Relaxed structures from a DFT study of the gas-phase oxidative addition MoCp(CO)(NO) + SiH4 → MoH(SiH3)Cp(CO)(NO)

They can include metastable forms and fragments. Learned potentials proposed many of the starting structures.

A free molecule (6 C, 9 H, 1 Mo, 1 N, 2 O and 1 Si atoms, singlet), relaxed in ωB97X-D3(BJ):
20
pbc="F F F"
Mo -0.332 -0.499 0.155
C -1.255 1.515 1.006
H -2.311 1.6 1.261
C -0.679 1.802 -0.261
H -1.21 2.157 -1.144
C 0.725 1.55 -0.17
H 1.459 1.726 -0.956
C 1.006 1.115 1.159
H 1.989 0.851 1.547
C -0.22 1.092 1.886
H -0.343 0.807 2.93
C -2.134 -1.387 0.089
O -3.159 -1.888 0.049
H -0.696 -0.971 -1.465
N 0.363 -2.008 0.799
O 0.862 -2.968 1.235
Si 1.178 -1.044 -1.742
H 1.11 -2.448 -2.228
H 2.566 -0.849 -1.215
H 1.081 -0.153 -2.934
